Relaxed structures from a DFT study of an ordered monolayer of the sulfonic acid C10H5F17O3S (R-SO3H → RSO3* + H*, R = 1H,1H,2H,2H-perfluorodecyl, H* on a surface anion) on bare monoclinic WO3(001)

They can include metastable forms, forms that only their symmetry keeps from distorting, and reference structures, such as a clean host or a free molecule. Many lattices were held, and may come from another functional. Learned potentials proposed many of the starting structures, and made any amorphous part.

A slab (20 C, 34 F, 10 H, 54 O, 2 S and 16 W atoms), relaxed in rev-vdW-DF2 with the first 32 atoms held:
136
Lattice="5.1873 5.2081 0 -5.2289 5.2081 0 0 0 48" pbc="T T F"
O -1.098 1.441 1.007
O -0.805 6.32 1
O -2.29 4.812 2.746
O 2.88 4.854 2.699
W -1.08 6.256 2.661
W 4.048 6.331 2.661
O -4.856 5.127 2.781
O -2.564 7.489 2.782
O 0.109 2.528 3.24
O 0.368 5.108 3.168
O 2.628 7.508 3.171
O 0.051 7.768 3.194
W 1.564 3.659 3.407
W -3.744 3.763 3.408
O 4.067 5.947 4.964
O -1.424 6.228 4.976
O 1.916 3.687 5.095
O -3.694 4.072 5.104
W -1.072 1.102 6.664
O 0.459 2.131 6.727
O -2.209 2.538 6.728
O 0.05 4.708 6.725
W -1.014 6.202 6.665
O 0.395 7.387 6.666
O 2.626 5.152 7.223
O -2.19 7.699 7.233
O -0.018 9.959 7.222
W 1.601 3.622 7.293
W -3.709 3.694 7.293
O -2.533 5.107 7.284
O -0.984 1.367 8.868
O -0.675 6.237 8.857
O 1.205 3.566 9.015
O 1.506 8.448 8.999
O 3.138 4.632 10.529
O -2.025 4.591 10.624
O -4.621 5.124 10.635
W 4.224 6.141 10.589
W -1.018 6.166 10.597
O -2.555 7.237 10.666
W 1.591 3.581 11.146
O 0.573 5.149 11.081
O 2.674 7.216 11.108
O 0.022 7.738 11.122
O 0.092 2.487 11.207
W 1.598 8.745 11.152
O 4.221 5.767 12.742
O -1.262 6.036 12.783
O 2.014 3.621 12.873
O -3.522 3.892 12.882
W -0.851 0.955 14.466
O 0.707 1.939 14.468
O -1.957 2.455 14.52
W -0.892 6.068 14.521
O 0.619 7.163 14.456
O 0.161 4.501 14.635
O -1.953 7.661 14.902
W 1.778 3.539 15.002
O 2.747 5.108 15.035
W 1.65 8.725 15.05
O 0.098 9.766 14.993
O -2.431 5.037 15.085
O -0.703 1.307 16.659
O -0.555 6.181 16.668
O 1.684 8.272 16.743
O 1.53 3.298 16.786
H 2.021 2.523 17.317
H 2.194 7.237 17.549
S -1.323 5.918 17.939
S 3.985 5.976 17.943
O -2.667 6.547 17.904
O 2.504 6.38 18.108
O 4.098 4.564 18.169
O -1.377 4.521 18.304
H -0.125 7.784 18.707
H -0.217 2.711 18.761
H 0.673 1.21 19.225
C -0.314 1.696 19.174
C -0.36 6.807 19.152
H 0.559 6.216 19.273
H -2.024 7.57 20.328
H -2.007 2.239 20.422
C -1.051 1.701 20.51
C -1.127 6.946 20.463
H -1.44 5.964 20.849
H 3.934 5.889 20.871
F 0.183 3.658 21.098
F 0.196 8.84 21.065
C -0.244 7.603 21.508
C -0.201 2.407 21.55
F 0.886 6.84 21.737
F 0.96 1.694 21.781
F 3.226 3.497 22.637
F -1.993 3.46 22.673
C -0.959 2.587 22.902
C -0.99 7.805 22.864
F -1.544 6.601 23.204
F 3.704 6.576 23.236
F 0.553 4.241 23.701
F 0.532 9.446 23.675
C -0.109 3.116 24.105
C -0.13 8.318 24.07
F 0.804 2.156 24.436
F 0.781 7.352 24.389
F 3.485 4.539 25.086
F -1.712 4.568 25.103
C -0.956 3.468 25.382
C -0.971 8.657 25.356
F -1.783 7.596 25.635
F -1.785 2.418 25.655
F -4.346 4.685 26.306
F 0.856 4.694 26.334
C -0.102 8.961 26.632
C -0.09 3.763 26.66
F 0.531 2.608 27.036
F 0.522 7.808 27.012
F -1.462 5.507 27.549
F 3.753 5.501 27.51
C -0.916 4.302 27.883
C -0.933 9.504 27.851
F -1.923 3.415 28.146
F 3.287 3.411 28.113
F -4.295 5.402 28.922
F 0.923 5.397 28.942
C -0.083 4.506 29.193
C -0.109 9.713 29.166
F 0.461 3.319 29.585
F 0.441 8.53 29.561
F 3.73 6.249 30.09
F -1.442 6.264 30.135
C -0.9 5.059 30.41
C 4.289 5.053 30.376
F 3.314 4.185 30.726
F -1.886 4.203 30.757
F 5.127 5.208 31.426
F -0.055 5.193 31.457

A slab (20 C, 34 F, 10 H, 54 O, 2 S and 16 W atoms), relaxed in rev-vdW-DF2 with the first 32 atoms held:
136
Lattice="5.1873 5.2081 0 -5.2289 5.2081 0 0 0 48" pbc="T T F"
O -1.098 1.441 1.007
O -0.805 6.32 1
O -2.29 4.812 2.746
O 2.88 4.854 2.699
W -1.08 6.256 2.661
W 4.048 6.331 2.661
O -4.856 5.127 2.781
O -2.564 7.489 2.782
O 0.109 2.528 3.24
O 0.368 5.108 3.168
O 2.628 7.508 3.171
O 0.051 7.768 3.194
W 1.564 3.659 3.407
W -3.744 3.763 3.408
O 4.067 5.947 4.964
O -1.424 6.228 4.976
O 1.916 3.687 5.095
O -3.694 4.072 5.104
W -1.072 1.102 6.664
O 0.459 2.131 6.727
O -2.209 2.538 6.728
O 0.05 4.708 6.725
W -1.014 6.202 6.665
O 0.395 7.387 6.666
O 2.626 5.152 7.223
O -2.19 7.699 7.233
O -0.018 9.959 7.222
W 1.601 3.622 7.293
W -3.709 3.694 7.293
O -2.533 5.107 7.284
O -0.984 1.367 8.868
O -0.675 6.237 8.857
O 1.207 3.564 9.016
O 1.506 8.449 8.999
O 3.139 4.632 10.531
O -2.024 4.592 10.627
O -4.622 5.126 10.638
W 4.221 6.144 10.589
W -1.012 6.165 10.598
O -2.552 7.237 10.67
W 1.595 3.577 11.148
O 0.576 5.148 11.079
O 2.675 7.218 11.107
O 0.023 7.739 11.123
O 0.093 2.488 11.209
W 1.597 8.75 11.155
O 4.221 5.769 12.746
O -1.254 6.034 12.787
O 2.014 3.624 12.875
O -3.52 3.892 12.885
W -0.845 0.955 14.469
O 0.712 1.94 14.471
O -1.952 2.456 14.528
W -0.888 6.071 14.525
O 0.625 7.163 14.463
O 0.165 4.503 14.643
O -1.947 7.663 14.902
W 1.782 3.541 15.005
O 2.753 5.109 15.039
O 0.103 9.768 14.996
W -3.532 3.518 15.056
O -2.426 5.039 15.088
O -0.694 1.312 16.666
O -0.548 6.186 16.675
O 1.539 3.295 16.789
O 1.69 8.279 16.75
H 2.03 2.521 17.322
H 2.208 7.247 17.561
O -2.658 6.549 17.915
S -1.31 5.927 17.95
S 4 5.987 17.955
O 2.519 6.394 18.123
O 4.109 4.576 18.185
O -1.356 4.531 18.322
H -0.119 7.803 18.705
H -0.188 2.721 18.764
H 0.692 1.216 19.234
C -0.292 1.708 19.182
C -0.349 6.827 19.158
H 0.573 6.242 19.281
H -2.011 7.597 20.333
H -1.979 2.273 20.427
C -1.028 1.727 20.518
C -1.114 6.974 20.469
H 3.946 5.919 20.884
H -1.427 5.993 20.861
F 0.24 3.666 21.099
F 0.214 8.868 21.066
C -0.232 7.635 21.514
C -0.173 2.427 21.559
F 0.896 6.87 21.75
F 0.972 1.695 21.808
F 3.244 3.549 22.634
F -1.953 3.532 22.653
C -0.942 2.637 22.901
C -0.981 7.848 22.867
F 3.687 6.643 23.239
F -1.549 6.651 23.207
F 0.582 4.275 23.71
F 0.556 9.473 23.683
C -0.095 3.158 24.111
C -0.121 8.353 24.076
F 0.777 7.377 24.4
F 0.804 2.188 24.451
F -1.69 4.627 25.096
F 3.509 4.598 25.084
C -0.947 3.521 25.384
C -0.962 8.705 25.359
F -1.789 7.656 25.637
F -1.788 2.481 25.656
F -4.335 4.721 26.319
F 0.867 4.736 26.349
C -0.096 8.999 26.64
C -0.085 3.81 26.668
F 0.527 2.651 27.046
F 0.522 7.842 27.016
F -1.475 5.547 27.547
F 3.747 5.53 27.522
C 4.302 4.33 27.861
C -0.915 4.351 27.889
F 3.302 3.437 28.127
F -1.911 3.455 28.163
F -4.29 5.448 28.924
F 0.909 5.482 28.941
C -0.081 4.575 29.196
C -0.1 9.756 29.173
F 0.485 3.398 29.588
F 0.456 8.575 29.57
F -1.489 6.298 30.131
F 3.747 6.294 30.101
C -0.903 5.116 30.415
C 4.301 5.096 30.385
F 3.325 4.231 30.735
F -1.854 4.231 30.785
F 5.142 5.248 31.434
F -0.049 5.294 31.449

A slab (20 C, 34 F, 10 H, 54 O, 2 S and 16 W atoms), relaxed in rev-vdW-DF2 with the first 32 atoms held:
136
Lattice="5.1873 5.2081 0 -5.2289 5.2081 0 0 0 48" pbc="T T F"
O -1.098 1.441 1.007
O -0.805 6.32 1
O -2.29 4.812 2.746
O 2.88 4.854 2.699
W -1.08 6.256 2.661
W 4.048 6.331 2.661
O -4.856 5.127 2.781
O -2.564 7.489 2.782
O 0.109 2.528 3.24
O 0.368 5.108 3.168
O 2.628 7.508 3.171
O 0.051 7.768 3.194
W 1.564 3.659 3.407
W -3.744 3.763 3.408
O 4.067 5.947 4.964
O -1.424 6.228 4.976
O 1.916 3.687 5.095
O -3.694 4.072 5.104
W -1.072 1.102 6.664
O 0.459 2.131 6.727
O -2.209 2.538 6.728
O 0.05 4.708 6.725
W -1.014 6.202 6.665
O 0.395 7.387 6.666
O 2.626 5.152 7.223
O -2.19 7.699 7.233
O -0.018 9.959 7.222
W 1.601 3.622 7.293
W -3.709 3.694 7.293
O -2.533 5.107 7.284
O -0.984 1.367 8.868
O -0.675 6.237 8.857
O 1.187 3.599 9.012
O 1.518 8.439 8.996
O -2.031 4.606 10.627
O 3.119 4.648 10.553
O -4.62 5.112 10.607
W 4.247 6.135 10.589
W -1.057 6.208 10.588
O -2.577 7.269 10.59
W 1.562 3.616 11.146
O 0.533 5.156 11.138
O 2.685 7.214 11.137
O 0.023 7.745 11.113
O 0.083 2.485 11.192
W 1.619 8.733 11.156
O -1.405 6.171 12.748
O 4.297 5.727 12.758
O 1.994 3.561 12.871
O -3.51 3.908 12.879
O 0.577 7.206 14.401
O 0.682 1.941 14.546
O -1.93 2.407 14.483
O 0.101 4.583 14.455
W 4.384 6.004 14.509
W -0.998 6.211 14.47
W -3.394 3.421 15.033
W 1.599 3.6 14.976
O 2.718 5.081 14.962
O -2.027 7.678 14.996
O 0.144 9.721 15.007
O -2.411 5.016 15.103
O -0.444 6.091 16.622
O -0.903 1.202 16.654
O 1.237 3.559 16.737
O 1.777 8.167 16.724
H 0.81 2.997 17.564
S -0.817 6.629 17.947
H 1.071 7.643 17.867
S -0.285 0.96 17.997
O -4.49 5.148 18.018
O -1.851 7.622 17.986
H -2.067 4.741 18.36
O 0.165 2.277 18.544
H 3.128 4.755 18.5
O 0.494 7.134 18.605
C -1.257 5.225 18.933
H -0.378 4.566 18.964
C 3.532 5.643 19.014
H 2.793 6.455 18.992
H -2.657 6.237 20.249
C -1.721 5.662 20.317
C 3.994 5.322 20.435
H -0.444 9.762 20.423
F -2.877 3.588 20.625
F 2.358 3.611 20.72
H -0.96 6.288 20.811
H -0.796 1.015 20.928
C -1.947 4.444 21.193
F -0.776 3.725 21.319
C 2.834 4.79 21.262
F 1.778 5.685 21.253
F -3.7 5.422 22.422
C -2.464 4.853 22.608
C 3.238 4.528 22.749
F -1.023 8.761 22.743
F -1.612 5.809 23.095
F 1.467 2.996 23.196
F 3.79 5.685 23.224
F 1.698 8.009 23.23
C -2.577 3.717 23.673
C 2.097 4.084 23.73
F -1.358 3.117 23.78
F 1.199 5.107 23.84
F -4.064 5.043 25.007
C -2.985 4.214 25.109
F -1.965 7.709 25.067
C 2.612 3.694 25.169
F 3.493 4.643 25.598
F -1.931 4.915 25.617
F 0.692 7.669 25.682
F 0.536 2.687 25.769
F 2.854 7.339 26.069
C 1.847 8.259 26.105
C 1.479 3.549 26.25
F 0.908 4.772 26.449
F -2.75 6.953 27.452
C 1.984 3.004 27.636
C 1.643 8.723 27.591
F 0.673 9.685 27.609
F 2.986 3.815 28.086
F -2.377 4.051 28.053
F 0.018 7.07 28.19
F -0.098 2.068 28.337
F 2.161 6.591 28.544
C 1.222 7.582 28.577
C 0.887 2.918 28.752
F 0.35 4.153 28.97
F -3.255 6.387 30.028
C 1.402 2.398 30.137
C 1.075 8.024 30.072
F 0.175 9.024 30.198
F -2.928 3.22 30.579
F 2.299 3.255 30.672
F 0.64 6.959 30.784
F 0.341 2.305 30.971

A slab (10 C, 17 F, 5 H, 51 O, 1 S and 16 W atoms), relaxed in rev-vdW-DF2 with the first 32 atoms held:
100
Lattice="5.1873 5.2081 0 -5.2289 5.2081 0 0 0 48" pbc="T T F"
O -1.098 1.441 1.007
O -0.805 6.32 1
O -2.29 4.812 2.746
O 2.88 4.854 2.699
W -1.08 6.256 2.661
W 4.048 6.331 2.661
O -4.856 5.127 2.781
O -2.564 7.489 2.782
O 0.109 2.528 3.24
O 0.368 5.108 3.168
O 2.628 7.508 3.171
O 0.051 7.768 3.194
W 1.564 3.659 3.407
W -3.744 3.763 3.408
O 4.067 5.947 4.964
O -1.424 6.228 4.976
O 1.916 3.687 5.095
O -3.694 4.072 5.104
W -1.072 1.102 6.664
O 0.459 2.131 6.727
O -2.209 2.538 6.728
O 0.05 4.708 6.725
W -1.014 6.202 6.665
O 0.395 7.387 6.666
O 2.626 5.152 7.223
O -2.19 7.699 7.233
O -0.018 9.959 7.222
W 1.601 3.622 7.293
W -3.709 3.694 7.293
O -2.533 5.107 7.284
O -0.984 1.367 8.868
O -0.675 6.237 8.857
O 1.195 3.576 9.011
O 1.51 8.461 9.004
O 3.114 4.648 10.544
W 4.217 6.144 10.578
W -1.023 6.185 10.596
O -2.555 7.254 10.637
O -2.037 4.608 10.655
O -4.636 5.116 10.656
O 0.544 5.141 11.132
O 2.679 7.226 11.121
O 0.027 7.738 11.131
O 0.084 2.469 11.22
W 1.58 3.579 11.182
W 1.603 8.755 11.185
O 4.197 5.723 12.738
O -1.345 6.123 12.794
O 2.019 3.557 12.89
O -3.521 3.881 12.923
O 0.166 4.569 14.537
W 4.267 6.047 14.455
W -0.926 6.102 14.51
O 0.562 7.234 14.491
O 0.585 1.929 14.661
O -1.991 2.377 14.694
O -2.406 4.988 15.141
O 2.776 5.059 15.128
O -2.023 7.585 15.095
W 1.669 8.704 15.144
O 0.097 9.801 15.085
W 1.672 3.493 15.165
O -0.394 5.988 16.693
O 1.297 3.484 16.843
O 1.599 8.322 16.853
H 0.536 7.912 17.858
H -1.062 3.396 18
S -0.939 6.324 18.024
O -2.356 6.424 18.176
O -0.251 7.645 18.48
H 0.768 4.935 18.838
F 3.588 6.201 18.788
C -1.108 3.807 19.019
C -0.281 5.09 19.131
H -2.162 4.003 19.272
F 0.717 2.401 19.627
C -0.557 2.771 19.98
C -1.401 1.466 20.063
H -0.334 5.532 20.136
F 0.196 10.166 20.121
F 2.812 3.931 20.322
F 2.558 6.988 20.583
C 4.467 5.527 20.907
F -0.493 3.311 21.254
F -2.335 6.626 21.315
C 3.478 4.421 21.408
F -0.031 7.942 21.459
F -0.119 0.857 22.01
C -1.072 8.441 22.188
F 2.58 5.002 22.258
C -2.045 7.247 22.501
F -2.802 4.347 22.613
F -0.302 5.679 22.935
F 2.032 2.523 23.044
F -0.585 8.939 23.361
C -1.459 6.168 23.473
C -2.408 4.953 23.756
F -3.5 5.358 24.437
F -1.734 4.055 24.508
F -1.181 6.734 24.681

A slab (10 C, 17 F, 5 H, 51 O, 1 S and 16 W atoms), relaxed in rev-vdW-DF2 with the first 32 atoms held:
100
Lattice="5.1873 5.2081 0 -5.2289 5.2081 0 0 0 48" pbc="T T F"
O -1.098 1.441 1.007
O -0.805 6.32 1
O -2.29 4.812 2.746
O 2.88 4.854 2.699
W -1.08 6.256 2.661
W 4.048 6.331 2.661
O -4.856 5.127 2.781
O -2.564 7.489 2.782
O 0.109 2.528 3.24
O 0.368 5.108 3.168
O 2.628 7.508 3.171
O 0.051 7.768 3.194
W 1.564 3.659 3.407
W -3.744 3.763 3.408
O 4.067 5.947 4.964
O -1.424 6.228 4.976
O 1.916 3.687 5.095
O -3.694 4.072 5.104
W -1.072 1.102 6.664
O 0.459 2.131 6.727
O -2.209 2.538 6.728
O 0.05 4.708 6.725
W -1.014 6.202 6.665
O 0.395 7.387 6.666
O 2.626 5.152 7.223
O -2.19 7.699 7.233
O -0.018 9.959 7.222
W 1.601 3.622 7.293
W -3.709 3.694 7.293
O -2.533 5.107 7.284
O -0.984 1.367 8.868
O -0.675 6.237 8.857
O 1.195 3.575 9.011
O 1.509 8.463 9.004
O 3.112 4.649 10.543
W 4.21 6.146 10.579
W -1.02 6.183 10.596
O -2.554 7.253 10.638
O -2.04 4.609 10.655
O -4.64 5.118 10.657
O 0.545 5.139 11.13
O 2.676 7.23 11.122
O 0.026 7.738 11.131
O 0.082 2.469 11.221
W 1.58 3.574 11.183
W 1.599 8.761 11.186
O 4.193 5.724 12.74
O -1.337 6.117 12.793
O 2.022 3.553 12.891
O -3.528 3.886 12.924
O 0.174 4.562 14.535
W -0.913 6.09 14.508
W 4.254 6.059 14.455
O 0.564 7.234 14.491
O 0.585 1.924 14.665
O -1.996 2.381 14.678
O -2.402 4.988 15.14
O 2.777 5.056 15.13
O -2.015 7.579 15.097
W 1.656 8.718 15.144
O 0.094 9.806 15.096
W 1.684 3.478 15.167
O -0.382 5.979 16.692
O 1.307 3.473 16.845
O 1.606 8.323 16.851
H 0.549 7.907 17.857
H -1.034 3.38 18.016
S -0.92 6.313 18.026
O -2.337 6.407 18.185
O -0.235 7.636 18.481
H 0.799 4.933 18.832
F 3.655 6.186 18.816
C -1.071 3.797 19.033
C -0.25 5.085 19.131
H -2.123 3.991 19.296
F 0.769 2.408 19.638
C -0.506 2.771 19.996
C -1.341 1.461 20.089
H -0.297 5.531 20.135
F -4.921 4.964 20.175
F 2.863 3.947 20.359
F 2.615 6.983 20.601
C 4.526 5.534 20.947
F -0.438 3.318 21.267
F -2.303 6.644 21.344
C 3.534 4.429 21.446
F 0.015 7.939 21.483
F -0.074 0.874 22.052
C -1.02 8.442 22.219
F 2.64 5.01 22.301
C -1.998 7.253 22.532
F -2.771 4.361 22.624
F -0.259 5.672 22.936
F 2.087 2.532 23.091
F -0.525 8.933 23.392
C -1.409 6.163 23.489
C -2.36 4.95 23.769
F -1.681 4.039 24.501
F -3.442 5.351 24.47
F -1.115 6.718 24.699

A slab (10 C, 17 F, 5 H, 51 O, 1 S and 16 W atoms), relaxed in rev-vdW-DF2 with the first 32 atoms held:
100
Lattice="5.1873 5.2081 0 -5.2289 5.2081 0 0 0 48" pbc="T T F"
O -1.098 1.441 1.007
O -0.805 6.32 1
O -2.29 4.812 2.746
O 2.88 4.854 2.699
W -1.08 6.256 2.661
W 4.048 6.331 2.661
O -4.856 5.127 2.781
O -2.564 7.489 2.782
O 0.109 2.528 3.24
O 0.368 5.108 3.168
O 2.628 7.508 3.171
O 0.051 7.768 3.194
W 1.564 3.659 3.407
W -3.744 3.763 3.408
O 4.067 5.947 4.964
O -1.424 6.228 4.976
O 1.916 3.687 5.095
O -3.694 4.072 5.104
W -1.072 1.102 6.664
O 0.459 2.131 6.727
O -2.209 2.538 6.728
O 0.05 4.708 6.725
W -1.014 6.202 6.665
O 0.395 7.387 6.666
O 2.626 5.152 7.223
O -2.19 7.699 7.233
O -0.018 9.959 7.222
W 1.601 3.622 7.293
W -3.709 3.694 7.293
O -2.533 5.107 7.284
O -0.984 1.367 8.868
O -0.675 6.237 8.857
O 1.2 3.582 9.012
O 1.495 8.446 9.001
O -2.054 4.597 10.604
O 3.111 4.663 10.562
O -4.641 5.11 10.637
W -1.044 6.159 10.58
W 4.229 6.157 10.591
O -2.552 7.263 10.642
O 0.53 5.142 11.13
O 2.682 7.235 11.139
O 0.093 2.475 11.215
W 1.591 3.595 11.187
O 0.018 7.72 11.159
W 1.577 8.738 11.177
O -1.421 6.036 12.743
O 4.235 5.748 12.777
O 2.009 3.587 12.9
O -3.53 3.923 12.905
W -1.043 6.165 14.445
O 0.181 2.432 14.481
W 4.2 6.181 14.491
O 2.684 7.279 14.481
O 0.043 7.666 14.529
O 0.46 5.076 14.71
O -4.734 5.055 15.087
O -2.469 7.219 15.131
W 1.59 8.777 15.104
W 1.619 3.561 15.185
O -2.058 4.66 15.17
O 3.091 4.727 15.151
O -0.981 1.559 16.66
O 1.508 8.264 16.776
O 1.241 3.525 16.863
H 1.941 7.053 17.657
H -0.864 4.036 18.001
S 3.9 6.206 17.99
O 2.349 6.268 18.189
O 4.363 4.893 18.304
H -2.336 3.543 18.895
C -1.237 3.581 18.932
H 0.458 2.189 18.957
C -0.629 2.191 19.133
F -0.666 6.613 19.12
F -2.703 5.868 19.589
C -1.405 5.911 20.036
H -0.846 1.781 20.13
C -0.852 4.456 20.105
F 0.514 4.537 20.224
F 2.878 3.323 20.316
F -0.238 8.69 20.984
F -1.332 3.89 21.275
C -1.474 8.214 21.31
C -1.386 6.65 21.42
F 2.836 5.799 21.652
F -0.232 6.335 22.076
F -2.448 6.194 22.15
C 3.26 3.674 22.645
C 3.465 5.228 22.729
F 4.799 5.509 22.652
F 1.929 3.408 22.773
F 2.119 7.978 23.172
F -1.292 8.31 23.687
F -0.968 2.691 23.835
C 2.914 5.884 24.044
C -2.218 2.241 24.078
F 1.612 5.532 24.236
F 3.658 5.425 25.092
F -2.594 2.651 25.31
